Relaxed structures from a DFT study of an O vacancy near the interface of amorphous Al2O3 on β-Ga2O3(-201)

They can include metastable forms and reference structures, such as a clean host or a free molecule. Learned potentials proposed many of the starting structures, and made any amorphous part.

A periodic cell (Al48Ga60O161), relaxed in HSE06:
269
Lattice="10.5862 0 0 0.3246 10.5813 0 0 0 25.3893" pbc="T T T"
Al 0.472 9.935 0.013
Ga 5.975 8.694 0.116
Ga 3.681 6.654 0.203
Ga 9.89 2.267 0.337
Ga 7.849 0.154 0.419
Ga 1.709 4.262 0.351
O 3.386 4.857 0.82
O 5.454 6.949 0.764
O 1.012 2.693 1.028
O 0.415 5.524 1.049
O 7.612 9.089 1.021
O 4.768 9.959 1.098
O 9.607 0.475 1.162
O 6.655 1.446 1.247
O 3.888 1.911 1.234
O 6.213 4.022 1.159
O 8.401 6.135 1.157
O 2.622 7.691 1.282
O 10.494 8.497 1.308
O 1.853 10.431 1.305
O 8.823 3.385 1.411
Ga 6.454 5.894 2.007
Ga 4.336 3.77 2.084
Ga 2.075 1.619 2.208
Ga 1.046 7.186 2.231
Ga 8.697 8.033 2.176
Ga 3.217 9.28 2.156
Ga 5.066 0.798 2.412
Ga 7.274 2.907 2.478
Ga 9.383 4.95 2.47
Ga 10.851 10.114 2.614
O 4.941 5.32 3.115
O 7.12 7.372 3.133
O 2.766 3.212 3.157
O 3.316 0.391 3.289
O 5.509 2.528 3.329
O 9.899 6.718 3.254
O 7.672 4.642 3.357
O 2.078 6.035 3.426
O 4.293 8.191 3.413
O 1.489 8.839 3.403
O 9.259 9.461 3.437
O 0.624 1.093 3.457
O 6.46 10.261 3.5
O 8.327 1.769 3.595
O 10.526 3.932 3.561
Ga 3.787 6.502 3.951
Ga 5.991 8.541 4.006
Ga 10.01 2.27 4.143
Ga 1.662 4.362 4.059
Ga 7.796 0.106 4.151
Ga 3.199 0.519 5.147
Ga 9.764 6.879 5.127
Ga 5.385 2.645 5.19
Ga 7.568 4.766 5.206
Ga 1.388 8.953 5.243
O 4.9 0.956 5.707
O 7.081 3.08 5.744
O 9.273 5.205 5.719
O 0.858 7.277 5.733
O 3.074 9.431 5.741
O 4.236 3.834 5.95
O 1.504 4.483 5.927
O 3.677 6.602 5.86
O 5.873 8.704 5.891
O 7.694 0.254 5.992
O 2.071 1.707 5.971
O 9.88 2.386 5.992
O 6.421 5.955 5.955
O 8.621 8.049 5.952
O 10.803 10.161 5.987
Ga 4.858 5.381 6.943
Ga 4.104 8.35 6.936
Ga 0.509 1.133 6.985
Ga 8.11 2.027 7.011
Ga 2.685 3.25 6.971
Ga 10.295 4.142 6.983
Ga 1.905 6.231 6.952
Ga 7.06 7.488 6.956
Ga 9.239 9.586 6.984
Ga 6.26 10.482 6.969
O 2.527 7.784 7.944
O 9.317 0.779 8.003
O 6.545 1.449 7.993
O 0.92 2.903 7.992
O 8.731 3.577 8.001
O 3.108 5.025 7.985
O 0.349 5.663 7.992
O 5.279 7.127 7.974
O 7.461 9.23 7.988
O 4.716 9.895 7.966
O 1.546 0.062 8.219
O 3.727 2.189 8.209
O 5.897 4.319 8.214
O 8.09 6.423 8.217
O 10.275 8.521 8.221
Ga 3.243 0.505 8.76
Ga 5.406 2.646 8.788
Ga 7.58 4.762 8.802
Ga 9.782 6.848 8.791
Ga 1.386 8.959 8.771
Ga 5.175 7.247 9.842
Ga 9.2 0.904 9.861
Ga 0.793 3.038 9.853
Ga 2.984 5.147 9.856
Ga 7.352 9.357 9.853
O 0.31 1.352 10.402
O 2.494 3.464 10.399
O 4.675 5.581 10.427
O 6.864 7.679 10.417
O 9.041 9.802 10.41
O 3.127 0.629 10.622
O 8.044 2.101 10.639
O 10.221 4.229 10.636
O 4.011 8.43 10.623
O 1.261 9.082 10.631
O 6.192 10.562 10.616
O 5.299 2.764 10.652
O 7.477 4.885 10.67
O 1.833 6.33 10.67
O 9.672 6.981 10.659
Ga 1.353 0.275 11.626
Ga 6.482 1.521 11.645
Ga 4.643 9.978 11.623
Ga 3.533 2.406 11.66
Ga 8.668 3.65 11.656
Ga 5.699 4.525 11.706
Ga 0.259 5.759 11.685
Ga 7.89 6.626 11.709
Ga 2.457 7.867 11.662
Ga 10.084 8.731 11.664
O 1.98 1.81 12.627
O 10.698 10.289 12.618
O 4.729 1.17 12.714
O 6.926 3.295 12.736
O 4.122 3.959 12.654
O 6.318 6.067 12.694
O 8.52 8.176 12.654
O 2.872 9.607 12.666
O 7.516 0.445 12.843
O 9.71 2.578 12.839
O 9.115 5.411 12.774
O 0.678 7.534 12.785
O 5.678 8.91 12.837
O 1.295 4.675 12.856
O 3.46 6.842 12.953
Ga 9.214 0.899 13.351
Ga 0.819 2.997 13.392
Ga 7.362 9.35 13.414
Ga 2.963 5.147 13.455
Ga 5.159 7.269 13.462
Al 2.785 9.728 14.436
Al 4.662 1.206 14.519
Al 6.879 3.374 14.533
Al 9.134 5.485 14.598
Al 0.551 7.639 14.6
O 4.442 10.15 14.941
O 6.29 1.755 15.003
O 1.289 0.242 15.139
O 8.534 3.865 15.083
O 10.767 5.97 15.115
O 9.076 0.979 15.188
O 0.732 2.906 15.22
O 5.663 4.524 15.21
O 2.152 8.235 15.158
O 2.872 5.038 15.262
O 8.012 6.668 15.316
O 5.34 7.369 15.307
O 7.256 9.488 15.255
O 3.521 2.304 15.36
O 9.976 8.751 15.4
Al 6.433 6.065 15.917
Al 1.848 1.705 16.005
Al 7.3 0.663 16.113
Al 4.051 3.895 16.103
Al 9.638 2.723 16.216
Al 5.559 9.047 16.164
Al 10.488 10.351 16.175
Al 1.352 5.154 16.446
Al 8.452 8.293 16.432
Al 2.324 8.31 16.963
O 5.634 0.12 17.065
O 0.101 1.369 17.119
O 7.96 2.237 17.087
O 10.473 4.167 17.187
O 8.711 10.198 17.234
O 1.489 6.783 17.344
O 6.743 8.075 17.338
O 3.938 9.039 17.251
O 2.645 4.183 17.429
O 6.92 5.247 17.393
O 1.028 9.458 17.445
O 2.595 1.024 17.541
O 5.081 3.53 17.668
O 9.295 7.188 17.71
Al 4.079 0.126 17.91
Al 6.958 3.407 18.08
Al 1.068 0.422 18.28
Al 8.191 5.945 18.368
Al 3.794 4.116 18.729
Al 0.313 7.409 18.695
Al 7.771 0.557 18.815
Al 10.201 4.104 18.919
O 8.446 4.255 18.98
Al 6.62 8.271 19.111
O 6.593 1.944 19.194
O 10.681 5.742 19.563
O 2.093 7.905 19.616
O 4.349 0.428 19.663
O 4.144 5.55 19.689
O 7.458 6.8 19.729
O 4.911 8.331 19.703
O 7.53 9.64 19.698
O 1.147 0.165 19.946
O 9.12 0.689 19.89
O 0.446 2.872 19.858
O 10.291 8.582 19.916
O 3.463 2.918 19.984
Al 3.593 7.174 20.109
Al 5.163 2.044 20.287
Al 1.919 3.072 20.825
Al 1.217 9.098 20.842
Al 4.4 9.695 20.791
Al 10.516 1.269 20.895
Al 9.047 9.602 20.854
O 5.705 3.721 21.064
Al 0.319 5.804 21.315
Al 4.941 5.298 21.404
Al 7.957 6.479 21.404
O 1.661 4.653 21.668
O 9.219 5.226 21.843
O 4.066 6.885 21.808
O 2.905 9.424 21.761
O 1.551 1.809 21.939
O 8.629 8.015 21.913
O 10.589 10.232 21.909
O 5.406 1.452 21.978
O 0.899 7.313 21.995
O 6.37 6.22 22.094
O 5.538 9.308 22.071
O 9.482 2.201 22.237
O 8.145 10.526 22.326
Al 6.162 0.042 22.745
Al 5.623 3.096 22.774
Al 5.483 7.651 22.833
Al 8.892 3.725 22.906
Al 2.836 4.744 23.093
Al 9.267 0.637 23.209
O 7.189 3.682 23.499
Al 3.1 9.407 23.549
Al 1.743 1.726 23.66
Al 1.004 7.337 23.726
Al 8.639 8.295 23.657
O 6.925 7.985 23.98
O 3.051 0.528 24.091
O 2.14 3.407 24.095
O 2.229 6.094 24.198
O 9.877 7.035 24.228
O 4.273 8.169 24.183
O 0.245 1.026 24.344
O 1.532 8.93 24.257
O 5.245 2.444 24.408
O 9.754 4.141 24.412
O 9.425 9.724 24.398
O 6.184 10.513 24.493
O 8.264 1.669 24.677
Al 4.477 0.97 25.14
Al 6.816 2.867 25.162
Al 9.595 5.66 25.293

A periodic cell (Al96Ga120O323, charge +2), relaxed in HSE06:
539
Lattice="10.9108 10.5813 0 -10.2616 10.5813 0 0 0 25.3893" pbc="T T T"
Al 0.459 9.901 0.043
Al 0.757 20.539 0.026
Ga -4.672 8.686 0.088
Ga 5.943 8.674 0.079
Ga -0.738 2.261 0.342
Ga 3.667 6.595 0.341
Ga -0.406 12.768 0.337
Ga 3.943 17.208 0.255
Ga 1.663 4.273 0.424
Ga -2.452 10.71 0.448
Ga 8.129 10.726 0.398
Ga 1.953 14.785 0.475
O -5.173 6.924 0.709
O 5.433 6.932 0.771
O 3.646 15.412 0.827
O 3.351 4.804 0.885
O 1.016 2.653 0.988
O -2.997 9.041 0.962
O 7.582 9.069 0.995
O 0.349 5.515 1.052
O -5.84 9.941 1.107
O 4.746 9.954 1.088
O 1.239 13.227 1.108
O -1.691 13.887 1.146
O 6.51 14.587 1.146
O 0.684 16.08 1.102
O -2.257 6.13 1.199
O -0.689 11.022 1.169
O 9.893 11.056 1.158
O -3.644 11.996 1.249
O 6.95 12.013 1.25
O -6.376 12.494 1.233
O 4.173 12.478 1.242
O -4.127 14.615 1.219
O -1.879 16.679 1.153
O 2.59 7.696 1.321
O -0.099 8.478 1.318
O -8.764 10.431 1.317
O 1.827 10.408 1.312
O 2.902 18.277 1.297
O 0.197 19.082 1.316
O -1.765 3.4 1.423
Ga -4.168 5.89 2
Ga -3.844 16.459 2.031
Ga -5.942 14.325 2.135
Ga 4.634 14.33 2.087
Ga -1.934 8.014 2.178
Ga -7.392 9.282 2.165
Ga 3.209 9.278 2.178
Ga -8.211 12.186 2.219
Ga 2.377 12.17 2.24
Ga -1.598 18.644 2.184
Ga 1.018 7.195 2.299
Ga 1.338 17.8 2.276
Ga -5.228 11.354 2.414
Ga 5.376 11.374 2.417
Ga -1.231 4.948 2.514
Ga -3.041 13.47 2.517
Ga 7.576 13.487 2.467
Ga -0.907 15.603 2.483
Ga 0.238 10.094 2.64
Ga 0.557 20.705 2.626
O -3.516 7.373 3.124
O 7.102 7.358 3.13
O 3.04 13.793 3.144
O 5.225 15.901 3.088
O 2.738 3.187 3.177
O 4.917 5.319 3.155
O -0.714 6.717 3.271
O -6.971 10.965 3.294
O 3.621 10.957 3.299
O 5.804 13.108 3.329
O -2.576 15.189 3.35
O -0.392 17.326 3.273
O -2.945 4.631 3.37
O 2.062 6.019 3.438
O -6.325 8.178 3.413
O 4.28 8.181 3.418
O 1.46 8.831 3.432
O -1.371 9.45 3.419
O 9.224 9.475 3.437
O -4.778 13.086 3.354
O 2.368 16.611 3.428
O 1.781 19.427 3.416
O 0.593 1.098 3.459
O -4.147 10.247 3.496
O 6.44 10.249 3.498
O 0.924 11.649 3.478
O 0.211 14.49 3.49
O -0.068 3.924 3.566
O -1.938 12.335 3.559
O 8.627 12.356 3.593
Ga 3.765 6.501 3.987
Ga -4.631 8.536 4.02
Ga 5.977 8.531 4.018
Ga 4.081 17.072 3.963
Ga 1.649 4.346 4.086
Ga 1.933 14.94 4.051
Ga -0.604 2.271 4.159
Ga -2.492 10.682 4.155
Ga 8.091 10.699 4.163
Ga -0.27 12.839 4.152
Ga -3.035 4.76 5.221
Ga -0.837 6.875 5.154
Ga -7.079 11.103 5.158
Ga 3.518 11.092 5.165
Ga -4.892 13.219 5.22
Ga 5.697 13.224 5.196
Ga -2.698 15.342 5.214
Ga -0.51 17.47 5.154
Ga 1.376 8.949 5.276
Ga 1.7 19.54 5.262
O -1.326 5.197 5.723
O 0.849 7.269 5.744
O -7.521 9.429 5.743
O 3.068 9.421 5.748
O -5.374 11.527 5.712
O 5.22 11.533 5.706
O -3.182 13.651 5.728
O -0.988 15.78 5.701
O 1.177 17.859 5.735
O 7.391 13.655 5.752
O 1.492 4.483 5.945
O 3.665 6.603 5.88
O -4.729 8.705 5.899
O 5.864 8.701 5.896
O 4.548 14.419 5.945
O 1.802 15.056 5.915
O 3.986 17.178 5.864
O -0.722 2.389 6.004
O -4.18 5.958 5.955
O -1.981 8.053 5.956
O 0.201 10.163 5.992
O -2.578 10.839 5.99
O 8.006 10.841 6.001
O -8.205 12.293 5.975
O 2.386 12.286 5.968
O -0.392 12.969 5.989
O -6.039 14.418 5.957
O -3.846 16.535 5.951
O -1.655 18.641 5.957
O 0.528 20.75 5.992
Ga -6.493 8.355 6.949
Ga 5.172 15.962 6.948
Ga 0.498 1.137 6.997
Ga 2.673 3.251 6.986
Ga -0.304 4.142 7
Ga 4.852 5.382 6.951
Ga 1.895 6.23 6.973
Ga -3.54 7.488 6.964
Ga 7.051 7.491 6.963
Ga 4.098 8.351 6.952
Ga -1.36 9.589 6.993
Ga 9.229 9.594 6.996
Ga -4.339 10.482 6.98
Ga 6.254 10.486 6.981
Ga 0.826 11.715 6.99
Ga -2.159 12.608 7.016
Ga 8.424 12.612 7.026
Ga 3.001 13.831 6.967
Ga 0.028 14.725 6.986
Ga 2.223 16.816 6.958
O 2.843 18.368 7.948
O 0.912 2.905 8.004
O -1.867 3.581 8.012
O 3.103 5.027 7.995
O 0.337 5.665 8.003
O -5.314 7.13 7.979
O 5.28 7.127 7.977
O 2.519 7.786 7.953
O -3.13 9.236 7.992
O 7.457 9.234 7.993
O -5.88 9.898 7.976
O 4.709 9.898 7.97
O -0.949 11.365 8.004
O 9.636 11.365 8.013
O -3.726 12.036 7.988
O 6.86 12.033 8.003
O 1.24 13.485 7.99
O -1.539 14.163 7.992
O 3.421 15.605 7.983
O 0.666 16.248 7.987
O -2.504 6.427 8.221
O -0.318 8.524 8.225
O -8.721 10.646 8.224
O 1.866 10.646 8.22
O -6.54 12.772 8.213
O 4.046 12.774 8.207
O -4.366 14.901 8.209
O 6.214 14.905 8.217
O -2.172 17.005 8.21
O 0.011 19.106 8.222
Ga -3.016 4.768 8.813
Ga -0.814 6.853 8.801
Ga 1.379 8.964 8.777
Ga -7.027 11.091 8.77
Ga 3.563 11.092 8.763
Ga -4.862 13.231 8.791
Ga 5.723 13.233 8.794
Ga -2.685 15.347 8.8
Ga -0.483 17.433 8.794
Ga 1.706 19.545 8.78
Ga -5.405 7.254 9.85
Ga 5.188 7.253 9.846
Ga 0.798 3.046 9.867
Ga 2.993 5.152 9.864
Ga -3.227 9.361 9.858
Ga 7.365 9.363 9.858
Ga -1.051 11.487 9.862
Ga 9.535 11.492 9.872
Ga 1.131 13.622 9.853
Ga 3.318 15.733 9.859
O 0.319 1.36 10.415
O 2.5 3.472 10.408
O 4.686 5.588 10.428
O -3.715 7.686 10.427
O 6.878 7.685 10.419
O -1.537 9.807 10.417
O 9.053 9.808 10.416
O 0.645 11.938 10.406
O 2.829 14.05 10.404
O 5.008 16.168 10.432
O -0.358 4.239 10.648
O -6.568 8.44 10.627
O 4.025 8.441 10.619
O 1.268 9.089 10.636
O -4.387 10.567 10.617
O 6.208 10.571 10.617
O -7.131 11.223 10.631
O 3.461 11.219 10.625
O -2.207 12.687 10.633
O -0.026 14.814 10.634
O 1.594 19.672 10.64
O -3.1 4.894 10.681
O 1.843 6.336 10.677
O -0.909 6.989 10.668
O 8.385 12.694 10.652
O -4.954 13.353 10.652
O 5.636 13.354 10.659
O -2.773 15.472 10.666
O 2.17 16.919 10.67
O -0.58 17.566 10.659
Ga -5.936 9.985 11.624
Ga 4.66 9.987 11.616
Ga -8.898 10.871 11.64
Ga 1.692 10.863 11.626
Ga -3.77 12.109 11.634
Ga 6.823 12.111 11.645
Ga -1.581 14.238 11.644
Ga -1.905 3.659 11.671
Ga 0.269 5.766 11.69
Ga -2.686 6.634 11.719
Ga 2.472 7.878 11.653
Ga -0.492 8.737 11.669
Ga -6.722 12.997 11.666
Ga 3.873 12.997 11.666
Ga -4.549 15.114 11.702
Ga 6.038 15.116 11.715
Ga 0.597 16.348 11.68
Ga -2.353 17.214 11.708
Ga 2.792 18.458 11.666
Ga -0.161 19.323 11.668
O 0.129 10.293 12.627
O -8.271 12.407 12.647
O 2.32 12.394 12.637
O 0.451 20.879 12.63
O -4.254 6.077 12.706
O -2.053 8.183 12.667
O -7.698 9.625 12.676
O 2.888 9.616 12.665
O -5.516 11.761 12.711
O 5.078 11.76 12.713
O -3.316 13.88 12.724
O 7.274 13.893 12.749
O -6.123 14.55 12.653
O 4.463 14.548 12.662
O -3.926 16.657 12.69
O -1.723 18.762 12.654
O -1.457 5.426 12.794
O 0.691 7.54 12.789
O -4.902 8.922 12.847
O 5.696 8.926 12.836
O -2.739 11.037 12.844
O 7.859 11.041 12.848
O -0.545 13.169 12.837
O -1.129 15.995 12.775
O 1.021 18.124 12.785
O -0.858 2.598 12.865
O 1.304 4.691 12.869
O 3.478 6.864 12.947
O 1.633 15.269 12.858
O 3.798 17.437 12.957
Ga -1.039 11.489 13.335
Ga 0.836 3.015 13.421
Ga 2.979 5.167 13.433
Ga -3.217 9.36 13.409
Ga 7.385 9.36 13.403
Ga 9.557 11.496 13.359
Ga 1.152 13.591 13.372
Ga -5.415 7.276 13.47
Ga 5.179 7.282 13.45
Ga 3.302 15.741 13.451
Al 2.814 9.734 14.428
Al -7.778 9.758 14.443
Al -5.572 11.799 14.507
Al 5.032 11.796 14.511
Al -3.352 13.963 14.511
Al 7.242 13.975 14.544
Al -1.423 5.498 14.614
Al 0.575 7.641 14.592
Al -1.097 16.073 14.596
Al 0.902 18.236 14.595
O 4.465 10.164 14.943
O -6.115 10.169 14.961
O -3.947 12.35 15.008
O 6.652 12.355 15.012
O -2.018 3.886 15.125
O 0.211 5.981 15.145
O -1.703 14.448 15.094
O 0.535 16.565 15.12
O 2.912 5.068 15.243
O 2.174 8.24 15.155
O 7.292 9.499 15.247
O 1.64 10.812 15.167
O -8.946 10.858 15.156
O -1.171 11.562 15.18
O 9.431 11.58 15.198
O 1.076 13.485 15.205
O -4.562 15.128 15.163
O 6.027 15.125 15.227
O 2.5 18.842 15.159
O 0.773 2.974 15.266
O -5.214 7.378 15.315
O 5.369 7.386 15.298
O -3.307 9.5 15.257
O -6.713 12.896 15.337
O 3.886 12.904 15.331
O 3.228 15.643 15.262
O -2.214 17.266 15.305
O -2.529 6.686 15.359
O -0.575 8.752 15.414
O -0.25 19.351 15.398
Al -4.119 6.082 15.943
Al -3.796 16.658 15.882
Al -8.375 12.321 16.025
Al 2.23 12.313 15.955
Al -6.161 14.491 16.032
Al 5.602 9.059 16.149
Al -2.93 11.243 16.09
Al 7.669 11.257 16.104
Al 4.412 14.494 16.085
Al -5.001 9.054 16.16
Al -0.082 10.358 16.157
Al 10.517 10.374 16.173
Al -0.59 13.31 16.206
Al -0.91 2.764 16.279
Al 1.39 5.12 16.431
Al -2.107 8.306 16.439
Al 8.485 8.316 16.416
Al 1.703 15.753 16.439
Al 2.369 8.311 16.938
O 5.994 10.712 17.044
Al 2.677 18.904 16.956
O 0.14 1.395 17.139
O -4.57 10.705 17.105
O 0.43 11.946 17.11
O -2.266 12.789 17.116
O 8.33 12.822 17.123
O -1.842 10.192 17.23
O 8.756 10.215 17.228
O 0.23 14.754 17.182
O -0.059 4.205 17.278
O -3.82 8.073 17.341
O 6.779 8.1 17.333
O -6.614 9.046 17.255
O 3.966 9.049 17.253
O 2.691 4.141 17.377
O -3.618 5.255 17.417
O 1.572 6.768 17.376
O 2.968 14.732 17.4
O -3.307 15.849 17.362
O 1.85 17.377 17.355
O 1.043 9.421 17.507
O -7.629 11.604 17.547
O 2.964 11.625 17.497
O 1.375 20.045 17.458
O -5.105 14.115 17.575
O 5.423 14.12 17.669
O -0.945 17.802 17.708
O -1.255 7.26 17.782
Al -6.149 10.709 17.911
Al 4.447 10.725 17.879
Al -3.267 14.014 18.033
Al 7.319 14.006 18.105
Al 1.449 11.033 18.204
Al -9.163 11.01 18.284
Al -2.343 5.95 18.395
Al -2.064 16.568 18.356
Al 3.87 4.079 18.634
Al 0.406 7.402 18.664
Al 4.105 14.666 18.703
Al 0.652 18.049 18.682
Al -2.486 11.151 18.767
Al 8.167 11.197 18.792
Al -0.059 14.736 18.907
Al -0.312 4.178 19.035
O -2.084 4.264 19.006
O -1.813 14.87 18.972
Al -3.982 8.256 19.104
Al 6.67 8.313 19.099
O 6.946 12.53 19.183
O -3.625 12.576 19.226
O 4.197 5.559 19.573
O 0.03 5.864 19.649
O 4.685 11.028 19.633
O 0.428 16.367 19.555
O 2.407 18.544 19.619
O -3.177 6.775 19.75
O 2.138 7.983 19.659
O -5.692 8.275 19.691
O 4.955 8.343 19.707
O -2.986 9.589 19.689
O 7.572 9.692 19.68
O -5.844 10.941 19.68
O 4.395 16.11 19.663
O -2.802 17.405 19.724
O -6.635 13.364 19.802
O 1.474 10.87 19.884
O -1.137 11.222 19.889
O 9.511 11.351 19.876
O 0.726 13.501 19.888
O 0.033 19.213 19.92
O 0.633 3.036 19.988
O -9.069 10.81 19.962
O 3.756 13.509 19.991
Al 3.64 7.187 20.056
Al 3.865 17.732 20.083
O -0.17 8.361 20.22
Al -5.044 12.542 20.304
Al 5.521 12.651 20.266
Al 2.218 3.013 20.834
Al 1.37 9.334 20.755
Al -6.227 9.635 20.77
Al -1.489 9.638 20.824
Al 9.057 9.649 20.85
Al 4.471 9.725 20.775
Al 2.224 13.688 20.83
Al -0.011 1.349 20.917
Al 0.225 11.932 20.892
Al 1.535 19.733 20.855
O 6.055 14.307 20.979
Al -0.384 6.578 21.242
Al 4.721 5.243 21.324
O -4.765 14.243 21.338
Al 0.592 16.455 21.305
Al -2.892 6.309 21.426
Al 5.166 15.83 21.351
Al -2.384 17.057 21.413
O 2.929 4.434 21.694
O 2.934 9.473 21.742
O 1.902 15.257 21.698
O -1.592 5.171 21.755
O 3.985 6.853 21.797
O -7.695 9.466 21.788
O -1.069 15.826 21.829
O 4.262 17.426 21.788
O -1.781 7.671 21.925
O 0.068 10.254 21.871
O -4.547 11.898 21.943
O -1.673 18.594 21.908
O 0.34 20.854 21.907
O 1.628 1.85 21.969
O 6.257 6.155 22.046
O -5.072 9.229 22.016
O 5.687 12.031 21.956
O 1.845 12.433 21.956
O 1.195 17.94 22.006
O 5.572 9.296 22.058
O -1.079 2.226 22.241
O -4.402 6.181 22.161
O -0.836 12.738 22.232
O 8.142 10.565 22.299
O 0.928 6.411 22.397
O -2.367 10.2 22.373
Al 6.484 10.646 22.737
Al -5.264 7.625 22.831
Al 5.462 7.631 22.812
Al -4.048 10.417 22.759
Al -4.291 13.441 22.811
Al 5.853 13.69 22.762
O 4.484 14.919 22.755
Al -1.778 3.727 22.866
Al -1.267 14.331 22.905
Al 2.058 5.1 23.015
Al -0.972 11.159 23.247
Al 9.584 11.239 23.199
Al 2.873 15.333 23.204
O -3.474 3.661 23.471
Al -1.978 8.295 23.643
Al 3.101 9.395 23.552
Al -7.526 9.507 23.581
O -2.922 14.272 23.56
Al 1.687 1.839 23.701
Al 2.052 12.293 23.677
Al 1.297 17.986 23.735
Al -1.648 18.868 23.655
O -3.708 8.026 23.884
O 1.826 3.627 24.022
Al 0.929 7.282 23.987
O 6.908 7.92 23.967
O 3.35 11.094 24.095
O -7.227 11.227 24.113
O -6.37 8.227 24.178
O 4.29 8.196 24.155
O 1.5 8.912 24.2
O 2.333 13.97 24.183
O 2.492 16.733 24.234
O -0.401 17.633 24.24
O 0.212 1.056 24.346
O -0.797 7.049 24.337
O 1.828 19.571 24.269
O -0.949 4.167 24.38
O 2.276 6.19 24.41
O -1.096 9.659 24.394
O 9.396 9.733 24.381
O 0.561 11.586 24.354
O 5.536 12.968 24.405
O -4.908 13.064 24.41
O -0.402 14.753 24.383
O -4.451 10.488 24.474
O 6.186 10.484 24.485
O -2.026 12.107 24.601
O 8.554 12.257 24.675
Al -5.751 11.611 25.134
Al 7.089 13.433 25.131
Al 4.786 11.517 25.157
Al -1.103 5.618 25.331
Al -3.302 13.501 25.284
Al -0.669 16.243 25.287
